Relaxed structures from a DFT study of an adlayer of CH3 on Ni(111)

They can include metastable forms and reference structures, such as a clean host or a free molecule. Learned potentials proposed many of the starting structures, and made any amorphous part.

A slab (CH3Ni64, net moment 39.2 μB), relaxed in rev-vdW-DF2 with the first 32 atoms held:
68
Lattice="9.8909 0 0 -4.9455 8.5658 0 0 0 22.5" pbc="T T F"
Ni 0 0 6
Ni 2.473 0 6
Ni 4.946 0 6
Ni 7.418 0 6
Ni -1.236 2.141 6
Ni 1.236 2.141 6
Ni 3.709 2.141 6
Ni 6.182 2.141 6
Ni -2.473 4.283 6
Ni 0 4.283 6
Ni 2.473 4.283 6
Ni 4.946 4.283 6
Ni -3.709 6.424 6
Ni -1.236 6.424 6
Ni 1.236 6.424 6
Ni 3.709 6.424 6
Ni 0 1.428 8.019
Ni 2.473 1.428 8.019
Ni 4.946 1.428 8.019
Ni 7.418 1.428 8.019
Ni -1.236 3.569 8.019
Ni 1.236 3.569 8.019
Ni 3.709 3.569 8.019
Ni 6.182 3.569 8.019
Ni -2.473 5.71 8.019
Ni 0 5.71 8.019
Ni 2.473 5.71 8.019
Ni 4.946 5.71 8.019
Ni -3.709 7.852 8.019
Ni -1.236 7.852 8.019
Ni 1.236 7.852 8.019
Ni 3.709 7.852 8.019
Ni 1.239 0.711 10.027
Ni 3.711 0.71 10.025
Ni 6.188 0.71 10.025
Ni 8.659 0.711 10.028
Ni 0.005 2.869 10.049
Ni 2.475 2.851 10.025
Ni 4.95 2.853 10.031
Ni 7.425 2.852 10.025
Ni -1.229 4.996 10.039
Ni 1.239 4.995 10.04
Ni 3.714 4.997 10.025
Ni 6.186 4.997 10.025
Ni -2.456 7.129 10.049
Ni 0.004 7.133 10.039
Ni 2.464 7.127 10.049
Ni 4.949 7.137 10.027
Ni 2.472 0.004 12.024
Ni 4.95 0.031 12.008
Ni 7.428 0.004 12.024
Ni 1.246 2.131 12.024
Ni 3.715 2.138 12.028
Ni 6.188 2.138 12.028
Ni 8.656 2.131 12.024
Ni 2.509 4.262 12.009
Ni 4.951 4.28 12.028
Ni 7.393 4.263 12.008
Ni 3.723 6.422 12.024
Ni 6.178 6.423 12.024
Ni -4.941 8.563 12.028
Ni 0.006 4.266 12.084
Ni -1.243 6.428 12.082
Ni 1.253 6.428 12.085
C 0.007 5.706 13.606
H 0.006 4.675 14.045
H -0.887 6.223 14.041
H 0.9 6.224 14.044

A slab (CH3Ni64, net moment 39.4 μB), relaxed in rev-vdW-DF2 with the first 32 atoms held:
68
Lattice="9.8909 0 0 -4.9455 8.5658 0 0 0 22.5" pbc="T T F"
Ni 0 0 6
Ni 2.473 0 6
Ni 4.946 0 6
Ni 7.418 0 6
Ni -1.236 2.141 6
Ni 1.236 2.141 6
Ni 3.709 2.141 6
Ni 6.182 2.141 6
Ni -2.473 4.283 6
Ni 0 4.283 6
Ni 2.473 4.283 6
Ni 4.946 4.283 6
Ni -3.709 6.424 6
Ni -1.236 6.424 6
Ni 1.236 6.424 6
Ni 3.709 6.424 6
Ni 0 1.428 8.019
Ni 2.473 1.428 8.019
Ni 4.946 1.428 8.019
Ni 7.418 1.428 8.019
Ni -1.236 3.569 8.019
Ni 1.236 3.569 8.019
Ni 3.709 3.569 8.019
Ni 6.182 3.569 8.019
Ni -2.473 5.71 8.019
Ni 0 5.71 8.019
Ni 2.473 5.71 8.019
Ni 4.946 5.71 8.019
Ni -3.709 7.852 8.019
Ni -1.236 7.852 8.019
Ni 1.236 7.852 8.019
Ni 3.709 7.852 8.019
Ni 1.247 0.705 10.04
Ni 3.713 0.711 10.038
Ni 6.18 0.704 10.04
Ni 8.659 0.712 10.029
Ni 4.941 2.849 10.04
Ni 0.006 2.852 10.022
Ni 2.486 2.851 10.04
Ni 7.42 2.852 10.022
Ni -1.232 4.997 10.022
Ni 1.24 4.993 10.029
Ni 3.714 4.994 10.028
Ni 6.188 4.993 10.028
Ni -2.47 7.145 10.04
Ni 0.007 7.144 10.04
Ni 2.478 7.135 10.028
Ni 4.95 7.135 10.028
Ni -1.231 2.139 12.024
Ni 1.212 2.155 12.008
Ni 6.216 2.153 12.009
Ni -2.468 4.28 12.025
Ni 0.005 4.28 12.024
Ni 2.478 4.286 12.022
Ni 4.951 4.285 12.022
Ni -1.23 6.389 12.009
Ni 1.249 6.418 12.023
Ni 3.716 6.421 12.03
Ni 6.183 6.418 12.022
Ni 2.485 8.558 12.023
Ni 4.946 8.56 12.022
Ni 3.714 2.138 12.092
Ni -2.467 8.563 12.092
Ni 0.007 8.562 12.093
C 3.717 0.709 13.638
H 2.826 0.192 14.073
H 4.612 0.193 14.07
H 3.718 1.74 14.073

A slab (CH3Ni64, net moment 39.4 μB), relaxed in rev-vdW-DF2 with the first 32 atoms held:
68
Lattice="9.8909 0 0 -4.9455 8.5658 0 0 0 22.5" pbc="T T F"
Ni 0 0 6
Ni 2.473 0 6
Ni 4.946 0 6
Ni 7.418 0 6
Ni -1.236 2.141 6
Ni 1.236 2.141 6
Ni 3.709 2.141 6
Ni 6.182 2.141 6
Ni -2.473 4.283 6
Ni 0 4.283 6
Ni 2.473 4.283 6
Ni 4.946 4.283 6
Ni -3.709 6.424 6
Ni -1.236 6.424 6
Ni 1.236 6.424 6
Ni 3.709 6.424 6
Ni 0 1.428 8.019
Ni 2.473 1.428 8.019
Ni 4.946 1.428 8.019
Ni 7.418 1.428 8.019
Ni -1.236 3.569 8.019
Ni 1.236 3.569 8.019
Ni 3.709 3.569 8.019
Ni 6.182 3.569 8.019
Ni -2.473 5.71 8.019
Ni 0 5.71 8.019
Ni 2.473 5.71 8.019
Ni 4.946 5.71 8.019
Ni -3.709 7.852 8.019
Ni -1.236 7.852 8.019
Ni 1.236 7.852 8.019
Ni 3.709 7.852 8.019
Ni 1.243 0.711 10.022
Ni 3.723 0.71 10.04
Ni 6.178 0.708 10.04
Ni 8.657 0.711 10.022
Ni 0.005 2.856 10.023
Ni 2.477 2.853 10.029
Ni 4.951 2.853 10.028
Ni 7.424 2.853 10.028
Ni -1.233 5.004 10.04
Ni 1.244 5.003 10.04
Ni 3.715 4.994 10.028
Ni 6.187 4.994 10.029
Ni -2.462 7.13 10.04
Ni 0.004 7.136 10.039
Ni 2.471 7.129 10.04
Ni 4.951 7.137 10.029
Ni 2.449 0.015 12.009
Ni 7.453 0.013 12.009
Ni -1.231 2.139 12.025
Ni 1.242 2.139 12.024
Ni 3.715 2.145 12.023
Ni 6.188 2.144 12.022
Ni 0.007 4.248 12.009
Ni 2.486 4.277 12.023
Ni 4.953 4.28 12.03
Ni 7.42 4.277 12.022
Ni 3.721 6.418 12.023
Ni 6.183 6.419 12.023
Ni -4.94 8.564 12.024
Ni -1.23 6.423 12.093
Ni 1.244 6.421 12.093
Ni 0.006 8.562 12.092
C 0.009 7.134 13.639
H -0.885 6.618 14.073
H 0.901 6.616 14.073
H 0.011 8.164 14.076

A slab (C3H9Ni64, net moment 38 μB), relaxed in rev-vdW-DF2 with the first 32 atoms held:
76
Lattice="9.8909 0 0 -4.9455 8.5658 0 0 0 22.5" pbc="T T F"
Ni 0 0 6
Ni 2.473 0 6
Ni 4.946 0 6
Ni 7.418 0 6
Ni -1.236 2.141 6
Ni 1.236 2.141 6
Ni 3.709 2.141 6
Ni 6.182 2.141 6
Ni -2.473 4.283 6
Ni 0 4.283 6
Ni 2.473 4.283 6
Ni 4.946 4.283 6
Ni -3.709 6.424 6
Ni -1.236 6.424 6
Ni 1.236 6.424 6
Ni 3.709 6.424 6
Ni 0 1.428 8.019
Ni 2.473 1.428 8.019
Ni 4.946 1.428 8.019
Ni 7.418 1.428 8.019
Ni -1.236 3.569 8.019
Ni 1.236 3.569 8.019
Ni 3.709 3.569 8.019
Ni 6.182 3.569 8.019
Ni -2.473 5.71 8.019
Ni 0 5.71 8.019
Ni 2.473 5.71 8.019
Ni 4.946 5.71 8.019
Ni -3.709 7.852 8.019
Ni -1.236 7.852 8.019
Ni 1.236 7.852 8.019
Ni 3.709 7.852 8.019
Ni 1.244 0.714 10.027
Ni 3.709 0.714 10.025
Ni 6.193 0.714 10.024
Ni 8.658 0.715 10.028
Ni 2.476 2.849 10.027
Ni 7.425 2.849 10.027
Ni -1.228 4.993 10.027
Ni 1.237 4.994 10.028
Ni 3.716 4.994 10.012
Ni 6.184 4.995 10.012
Ni 0.006 7.129 10.024
Ni 4.951 7.134 10.012
Ni 4.95 2.837 10.063
Ni 0.005 2.852 10.078
Ni -2.454 7.144 10.063
Ni 2.465 7.143 10.063
Ni 2.512 4.296 11.985
Ni 4.953 4.293 12.017
Ni 7.393 4.297 11.984
Ni 3.73 6.412 12.018
Ni 6.177 6.413 12.017
Ni 4.953 8.525 11.985
Ni 0.008 8.561 11.966
Ni -1.228 2.138 12.072
Ni 1.243 2.137 12.07
Ni 3.722 2.145 12.078
Ni 6.186 2.145 12.076
Ni 0.008 4.277 12.072
Ni -1.237 6.419 12.076
Ni 1.254 6.42 12.078
Ni -2.469 8.553 12.078
Ni 2.486 8.553 12.078
C 2.476 1.426 13.614
C 7.433 1.428 13.615
C 0.007 5.698 13.614
H 2.472 0.394 14.048
H 7.434 0.396 14.047
H 1.581 1.942 14.046
H 3.368 1.946 14.047
H 6.539 1.947 14.045
H -0.889 6.213 14.045
H 0.902 6.213 14.047
H 8.325 1.945 14.05
H 0.006 4.667 14.05

A slab (C3H9Ni64, net moment 38.2 μB), relaxed in rev-vdW-DF2 with the first 32 atoms held:
76
Lattice="9.8909 0 0 -4.9455 8.5658 0 0 0 22.5" pbc="T T F"
Ni 0 0 6
Ni 2.473 0 6
Ni 4.946 0 6
Ni 7.418 0 6
Ni -1.236 2.141 6
Ni 1.236 2.141 6
Ni 3.709 2.141 6
Ni 6.182 2.141 6
Ni -2.473 4.283 6
Ni 0 4.283 6
Ni 2.473 4.283 6
Ni 4.946 4.283 6
Ni -3.709 6.424 6
Ni -1.236 6.424 6
Ni 1.236 6.424 6
Ni 3.709 6.424 6
Ni 0 1.428 8.019
Ni 2.473 1.428 8.019
Ni 4.946 1.428 8.019
Ni 7.418 1.428 8.019
Ni -1.236 3.569 8.019
Ni 1.236 3.569 8.019
Ni 3.709 3.569 8.019
Ni 6.182 3.569 8.019
Ni -2.473 5.71 8.019
Ni 0 5.71 8.019
Ni 2.473 5.71 8.019
Ni 4.946 5.71 8.019
Ni -3.709 7.852 8.019
Ni -1.236 7.852 8.019
Ni 1.236 7.852 8.019
Ni 3.709 7.852 8.019
Ni 1.241 0.713 10.027
Ni 6.184 0.708 10.024
Ni 2.467 2.846 10.047
Ni 7.439 2.846 10.033
Ni 0.006 2.852 10.026
Ni 4.946 2.854 10.027
Ni -1.231 4.993 10.012
Ni 3.713 4.989 10.026
Ni 6.172 4.985 10.041
Ni -2.469 7.137 10.012
Ni 0.006 7.136 10.032
Ni 2.475 7.134 10.025
Ni 4.954 7.152 10.033
Ni 3.728 0.722 10.056
Ni 8.649 0.705 10.052
Ni 1.257 5 10.056
Ni 6.21 2.152 11.981
Ni -2.463 4.284 12.016
Ni -0.007 4.304 11.997
Ni -3.695 6.418 12.016
Ni -1.262 6.401 12.003
Ni 3.742 6.429 11.982
Ni -2.45 8.536 11.997
Ni -1.239 2.149 12.074
Ni 1.223 2.125 12.052
Ni 3.719 2.13 12.071
Ni 2.477 4.283 12.069
Ni 4.967 4.285 12.079
Ni 1.237 6.408 12.076
Ni -4.931 8.545 12.076
Ni 2.458 8.547 12.055
Ni -0.006 8.559 12.074
C 0.01 1.424 13.614
C 3.72 3.564 13.61
C 1.229 7.837 13.616
H 0.005 0.389 14.041
H -0.889 1.939 14.041
H 3.719 2.531 14.041
H 2.826 4.081 14.043
H 4.613 4.079 14.046
H 1.217 6.803 14.046
H 0.326 8.347 14.04
H 0.894 1.936 14.065
H 2.114 8.35 14.062

A slab (C3H9Ni64, net moment 38.3 μB), relaxed in rev-vdW-DF2 with the first 32 atoms held:
76
Lattice="9.8909 0 0 -4.9455 8.5658 0 0 0 22.5" pbc="T T F"
Ni 0 0 6
Ni 2.473 0 6
Ni 4.946 0 6
Ni 7.418 0 6
Ni -1.236 2.141 6
Ni 1.236 2.141 6
Ni 3.709 2.141 6
Ni 6.182 2.141 6
Ni -2.473 4.283 6
Ni 0 4.283 6
Ni 2.473 4.283 6
Ni 4.946 4.283 6
Ni -3.709 6.424 6
Ni -1.236 6.424 6
Ni 1.236 6.424 6
Ni 3.709 6.424 6
Ni 0 1.428 8.019
Ni 2.473 1.428 8.019
Ni 4.946 1.428 8.019
Ni 7.418 1.428 8.019
Ni -1.236 3.569 8.019
Ni 1.236 3.569 8.019
Ni 3.709 3.569 8.019
Ni 6.182 3.569 8.019
Ni -2.473 5.71 8.019
Ni 0 5.71 8.019
Ni 2.473 5.71 8.019
Ni 4.946 5.71 8.019
Ni -3.709 7.852 8.019
Ni -1.236 7.852 8.019
Ni 1.236 7.852 8.019
Ni 3.709 7.852 8.019
Ni 1.241 0.712 10.027
Ni 3.728 0.705 10.036
Ni 6.185 0.709 10.025
Ni 8.647 0.704 10.046
Ni 0.006 2.849 10.031
Ni 2.465 2.842 10.035
Ni 7.437 2.841 10.033
Ni 4.949 2.868 10.036
Ni -1.231 4.994 10.009
Ni 1.244 5.011 10.033
Ni 3.716 4.994 10.026
Ni 6.183 4.994 10.032
Ni -2.484 7.128 10.033
Ni 0.008 7.138 10.031
Ni 2.49 7.129 10.047
Ni 4.952 7.149 10.046
Ni 3.717 2.137 12.011
Ni 6.186 2.162 11.996
Ni -2.438 4.267 11.998
Ni 0.005 4.306 11.999
Ni 2.462 4.262 11.997
Ni -1.25 6.403 11.998
Ni 3.736 6.4 12.05
Ni -2.441 8.552 11.997
Ni 0.016 0.019 12.051
Ni 4.938 0.003 12.077
Ni -1.235 2.15 12.074
Ni 1.258 2.145 12.079
Ni 4.955 4.261 12.079
Ni -3.685 6.419 12.076
Ni 1.238 6.406 12.075
Ni 2.456 8.555 12.051
C 0.016 1.435 13.616
C 4.961 5.691 13.615
C 1.23 7.85 13.614
H -0.876 1.961 14.042
H 0.908 1.958 14.047
H 4.969 4.657 14.046
H 5.862 6.202 14.04
H 1.219 6.814 14.041
H 0.328 8.36 14.04
H 0.018 0.411 14.061
H 4.073 6.199 14.062
H 2.112 8.366 14.064

A slab (C3H9Ni64, net moment 38.3 μB), relaxed in rev-vdW-DF2 with the first 32 atoms held:
76
Lattice="9.8909 0 0 -4.9455 8.5658 0 0 0 22.5" pbc="T T F"
Ni 0 0 6
Ni 2.473 0 6
Ni 4.946 0 6
Ni 7.418 0 6
Ni -1.236 2.141 6
Ni 1.236 2.141 6
Ni 3.709 2.141 6
Ni 6.182 2.141 6
Ni -2.473 4.283 6
Ni 0 4.283 6
Ni 2.473 4.283 6
Ni 4.946 4.283 6
Ni -3.709 6.424 6
Ni -1.236 6.424 6
Ni 1.236 6.424 6
Ni 3.709 6.424 6
Ni 0 1.428 8.019
Ni 2.473 1.428 8.019
Ni 4.946 1.428 8.019
Ni 7.418 1.428 8.019
Ni -1.236 3.569 8.019
Ni 1.236 3.569 8.019
Ni 3.709 3.569 8.019
Ni 6.182 3.569 8.019
Ni -2.473 5.71 8.019
Ni 0 5.71 8.019
Ni 2.473 5.71 8.019
Ni 4.946 5.71 8.019
Ni -3.709 7.852 8.019
Ni -1.236 7.852 8.019
Ni 1.236 7.852 8.019
Ni 3.709 7.852 8.019
Ni 1.245 0.714 10.008
Ni 3.715 0.713 10.017
Ni 6.19 0.711 10.031
Ni 8.657 0.709 10.029
Ni 7.423 2.846 10.029
Ni 2.483 2.862 10.028
Ni -1.222 4.988 10.023
Ni 1.242 4.995 10.029
Ni 3.71 4.988 10.042
Ni 6.183 4.994 10.029
Ni -2.479 7.126 10.036
Ni 0.018 7.133 10.027
Ni 4.947 7.128 10.022
Ni -0.01 2.853 10.054
Ni 4.965 2.861 10.062
Ni 2.483 7.14 10.071
Ni 0.043 0.01 11.983
Ni 2.488 0.002 12.018
Ni 1.256 2.103 12.001
Ni 3.712 2.126 12.013
Ni -2.438 4.29 11.979
Ni -1.247 6.436 12
Ni -0.022 8.549 12
Ni -1.219 2.137 12.078
Ni 6.181 2.135 12.081
Ni 0.009 4.285 12.085
Ni 2.45 4.255 12.07
Ni 4.955 4.269 12.075
Ni -3.683 6.426 12.08
Ni 1.234 6.411 12.081
Ni 3.742 6.437 12.055
Ni 2.478 8.559 12.072
C 7.424 1.414 13.614
C 1.232 4.985 13.646
C 4.965 5.712 13.612
H 6.529 1.93 14.046
H 8.317 1.929 14.047
H 4.948 4.675 14.036
H 4.08 6.238 14.045
H 7.42 0.385 14.052
H 0.338 4.484 14.089
H 2.12 4.457 14.071
H 1.242 6.019 14.072
H 5.862 6.211 14.058

A slab (C4H12Ni64, net moment 37.4 μB), relaxed in rev-vdW-DF2 with the first 32 atoms held:
80
Lattice="9.8909 0 0 -4.9455 8.5658 0 0 0 22.5" pbc="T T F"
Ni 0 0 6
Ni 2.473 0 6
Ni 4.946 0 6
Ni 7.418 0 6
Ni -1.236 2.141 6
Ni 1.236 2.141 6
Ni 3.709 2.141 6
Ni 6.182 2.141 6
Ni -2.473 4.283 6
Ni 0 4.283 6
Ni 2.473 4.283 6
Ni 4.946 4.283 6
Ni -3.709 6.424 6
Ni -1.236 6.424 6
Ni 1.236 6.424 6
Ni 3.709 6.424 6
Ni 0 1.428 8.019
Ni 2.473 1.428 8.019
Ni 4.946 1.428 8.019
Ni 7.418 1.428 8.019
Ni -1.236 3.569 8.019
Ni 1.236 3.569 8.019
Ni 3.709 3.569 8.019
Ni 6.182 3.569 8.019
Ni -2.473 5.71 8.019
Ni 0 5.71 8.019
Ni 2.473 5.71 8.019
Ni 4.946 5.71 8.019
Ni -3.709 7.852 8.019
Ni -1.236 7.852 8.019
Ni 1.236 7.852 8.019
Ni 3.709 7.852 8.019
Ni 1.246 0.713 10.02
Ni 3.709 0.714 10.021
Ni 6.192 0.713 10.02
Ni 8.655 0.714 10.021
Ni 2.479 2.847 10.02
Ni 7.424 2.847 10.02
Ni -1.226 4.996 10.02
Ni 1.237 4.997 10.021
Ni 3.719 4.996 10.02
Ni 6.182 4.996 10.02
Ni 0.006 7.13 10.02
Ni 4.951 7.13 10.02
Ni 0.006 2.852 10.078
Ni 4.951 2.852 10.078
Ni -2.467 7.135 10.078
Ni 2.478 7.135 10.078
Ni -2.465 4.279 11.963
Ni 2.481 4.279 11.963
Ni -4.938 8.561 11.963
Ni 0.008 8.561 11.963
Ni -1.227 2.137 12.072
Ni 1.244 2.137 12.071
Ni 3.719 2.137 12.072
Ni 6.19 2.137 12.071
Ni 0.009 4.277 12.072
Ni 4.954 4.277 12.071
Ni -3.7 6.42 12.071
Ni -1.229 6.42 12.071
Ni 1.246 6.42 12.072
Ni 3.718 6.419 12.07
Ni -2.464 8.559 12.072
Ni 2.482 8.559 12.072
C 2.481 1.423 13.617
C 7.426 1.423 13.617
C 0.008 5.706 13.617
C 4.954 5.705 13.621
H 2.481 0.391 14.05
H 7.426 0.391 14.05
H 1.587 1.939 14.048
H 3.375 1.94 14.049
H 6.531 1.94 14.047
H -0.886 6.222 14.048
H 0.902 6.223 14.049
H 8.319 1.94 14.051
H 0.008 4.674 14.05
H 4.952 4.673 14.053
H 4.06 6.221 14.053
H 5.847 6.222 14.054

A slab (C4H12Ni64, net moment 37.6 μB), relaxed in rev-vdW-DF2 with the first 32 atoms held:
80
Lattice="9.8909 0 0 -4.9455 8.5658 0 0 0 22.5" pbc="T T F"
Ni 0 0 6
Ni 2.473 0 6
Ni 4.946 0 6
Ni 7.418 0 6
Ni -1.236 2.141 6
Ni 1.236 2.141 6
Ni 3.709 2.141 6
Ni 6.182 2.141 6
Ni -2.473 4.283 6
Ni 0 4.283 6
Ni 2.473 4.283 6
Ni 4.946 4.283 6
Ni -3.709 6.424 6
Ni -1.236 6.424 6
Ni 1.236 6.424 6
Ni 3.709 6.424 6
Ni 0 1.428 8.019
Ni 2.473 1.428 8.019
Ni 4.946 1.428 8.019
Ni 7.418 1.428 8.019
Ni -1.236 3.569 8.019
Ni 1.236 3.569 8.019
Ni 3.709 3.569 8.019
Ni 6.182 3.569 8.019
Ni -2.473 5.71 8.019
Ni 0 5.71 8.019
Ni 2.473 5.71 8.019
Ni 4.946 5.71 8.019
Ni -3.709 7.852 8.019
Ni -1.236 7.852 8.019
Ni 1.236 7.852 8.019
Ni 3.709 7.852 8.019
Ni 1.239 0.711 10.02
Ni 3.731 0.72 10.049
Ni 6.186 0.709 10.019
Ni 8.649 0.704 10.046
Ni 0.004 2.85 10.019
Ni 2.467 2.845 10.047
Ni 4.948 2.853 10.02
Ni 7.44 2.862 10.049
Ni -1.234 4.994 10.02
Ni 1.258 5.003 10.049
Ni 3.713 4.991 10.019
Ni 6.176 4.987 10.046
Ni -2.469 7.133 10.019
Ni -0.006 7.128 10.047
Ni 2.475 7.136 10.02
Ni 4.967 7.145 10.049
Ni 2.494 0.002 11.977
Ni 6.204 2.143 11.977
Ni 0.022 4.285 11.977
Ni 3.731 6.426 11.977
Ni 1.222 2.123 12.051
Ni 3.717 2.126 12.07
Ni 8.654 2.14 12.069
Ni 2.472 4.281 12.069
Ni 4.931 4.264 12.051
Ni 7.426 4.267 12.07
Ni -1.251 6.406 12.05
Ni 1.244 6.409 12.07
Ni 6.181 6.423 12.069
Ni 2.458 8.547 12.051
Ni 4.953 8.55 12.07
Ni -0.001 8.564 12.069
C 0.001 1.418 13.618
C 3.711 3.56 13.618
C -2.472 5.701 13.618
C 1.238 7.843 13.618
H -0.006 0.383 14.043
H -0.899 1.931 14.042
H 3.704 2.524 14.044
H 2.811 4.073 14.043
H -2.479 4.666 14.043
H -3.371 6.215 14.042
H 1.231 6.807 14.044
H 0.338 8.356 14.042
H 0.887 1.93 14.064
H 4.597 4.072 14.064
H -1.585 6.213 14.064
H 2.124 8.355 14.064

A slab (C4H12Ni64, net moment 37.9 μB), relaxed in rev-vdW-DF2 with the first 32 atoms held:
80
Lattice="9.8909 0 0 -4.9455 8.5658 0 0 0 22.5" pbc="T T F"
Ni 0 0 6
Ni 2.473 0 6
Ni 4.946 0 6
Ni 7.418 0 6
Ni -1.236 2.141 6
Ni 1.236 2.141 6
Ni 3.709 2.141 6
Ni 6.182 2.141 6
Ni -2.473 4.283 6
Ni 0 4.283 6
Ni 2.473 4.283 6
Ni 4.946 4.283 6
Ni -3.709 6.424 6
Ni -1.236 6.424 6
Ni 1.236 6.424 6
Ni 3.709 6.424 6
Ni 0 1.428 8.019
Ni 2.473 1.428 8.019
Ni 4.946 1.428 8.019
Ni 7.418 1.428 8.019
Ni -1.236 3.569 8.019
Ni 1.236 3.569 8.019
Ni 3.709 3.569 8.019
Ni 6.182 3.569 8.019
Ni -2.473 5.71 8.019
Ni 0 5.71 8.019
Ni 2.473 5.71 8.019
Ni 4.946 5.71 8.019
Ni -3.709 7.852 8.019
Ni -1.236 7.852 8.019
Ni 1.236 7.852 8.019
Ni 3.709 7.852 8.019
Ni 1.241 0.721 10.019
Ni 3.715 0.722 10.019
Ni 6.192 0.71 10.024
Ni 8.655 0.711 10.024
Ni 7.424 2.847 10.02
Ni 2.478 2.851 10.021
Ni -1.223 4.995 10.014
Ni 1.248 4.995 10.035
Ni 3.708 4.993 10.035
Ni 6.179 4.996 10.015
Ni -2.468 7.121 10.05
Ni 0.008 7.132 10.023
Ni 4.949 7.132 10.023
Ni -0.002 2.853 10.069
Ni 4.958 2.853 10.07
Ni 2.478 7.134 10.078
Ni 0.033 0.011 11.977
Ni 4.929 0.012 11.977
Ni 2.481 4.243 12.041
Ni -2.464 4.282 11.959
Ni -2.464 8.544 11.993
Ni -1.225 2.133 12.07
Ni 1.258 2.13 12.078
Ni 3.706 2.129 12.077
Ni 6.189 2.133 12.068
Ni -0.019 4.289 12.054
Ni 4.982 4.288 12.054
Ni -3.696 6.431 12.07
Ni -1.233 6.431 12.069
Ni 1.244 6.425 12.067
Ni 3.719 6.424 12.066
Ni 2.482 8.559 12.073
C 7.427 1.418 13.619
C -0.004 5.719 13.617
C 4.967 5.716 13.618
C 2.481 2.831 13.65
H 6.532 1.935 14.048
H 8.321 1.936 14.05
H -0.019 4.686 14.045
H 4.981 4.683 14.047
H 0.9 6.224 14.042
H 4.06 6.219 14.039
H 7.426 0.388 14.056
H 1.592 2.318 14.092
H 3.373 2.317 14.085
H 2.483 3.869 14.063
H -0.883 6.25 14.059
H 5.844 6.247 14.063

A slab (C4H12Ni64, net moment 37.9 μB), relaxed in rev-vdW-DF2 with the first 32 atoms held:
80
Lattice="9.8909 0 0 -4.9455 8.5658 0 0 0 22.5" pbc="T T F"
Ni 0 0 6
Ni 2.473 0 6
Ni 4.946 0 6
Ni 7.418 0 6
Ni -1.236 2.141 6
Ni 1.236 2.141 6
Ni 3.709 2.141 6
Ni 6.182 2.141 6
Ni -2.473 4.283 6
Ni 0 4.283 6
Ni 2.473 4.283 6
Ni 4.946 4.283 6
Ni -3.709 6.424 6
Ni -1.236 6.424 6
Ni 1.236 6.424 6
Ni 3.709 6.424 6
Ni 0 1.428 8.019
Ni 2.473 1.428 8.019
Ni 4.946 1.428 8.019
Ni 7.418 1.428 8.019
Ni -1.236 3.569 8.019
Ni 1.236 3.569 8.019
Ni 3.709 3.569 8.019
Ni 6.182 3.569 8.019
Ni -2.473 5.71 8.019
Ni 0 5.71 8.019
Ni 2.473 5.71 8.019
Ni 4.946 5.71 8.019
Ni -3.709 7.852 8.019
Ni -1.236 7.852 8.019
Ni 1.236 7.852 8.019
Ni 3.709 7.852 8.019
Ni 1.244 0.719 10.019
Ni 6.187 0.705 10.023
Ni 8.643 0.712 10.048
Ni 2.474 2.846 10.04
Ni 0.005 2.853 10.022
Ni 4.949 2.852 10.021
Ni 7.433 2.863 10.038
Ni -1.222 4.993 10.034
Ni 3.71 4.99 10.015
Ni 6.18 4.987 10.041
Ni -2.467 7.135 10.022
Ni -0.005 7.128 10.045
Ni 2.474 7.136 10.023
Ni 4.966 7.131 10.022
Ni 3.732 0.718 10.054
Ni 1.247 5.001 10.063
Ni 2.474 0.017 11.991
Ni 6.211 2.141 11.975
Ni 4.937 4.265 12.048
Ni -1.249 6.411 12.046
Ni 3.739 6.434 11.976
Ni 4.956 8.534 11.993
Ni -1.223 2.136 12.076
Ni 1.214 2.109 12.064
Ni 3.718 2.124 12.07
Ni 0.03 4.249 12.055
Ni 2.501 4.295 12.051
Ni 7.403 4.279 12.051
Ni -3.711 6.434 12.067
Ni 1.248 6.418 12.063
Ni 0.005 8.565 12.071
Ni 2.489 8.562 12.071
C 0.008 2.833 13.645
C 3.722 3.568 13.617
C -2.479 5.715 13.614
C 1.248 7.846 13.613
H 3.697 2.529 14.035
H 2.83 4.093 14.041
H -2.498 4.679 14.037
H 1.247 6.813 14.043
H 0.354 8.363 14.045
H 2.142 8.359 14.047
H -0.893 2.337 14.082
H 0.888 2.297 14.077
H 0.032 3.869 14.065
H 4.612 4.062 14.071
H -3.364 6.241 14.051
H -1.582 6.217 14.052
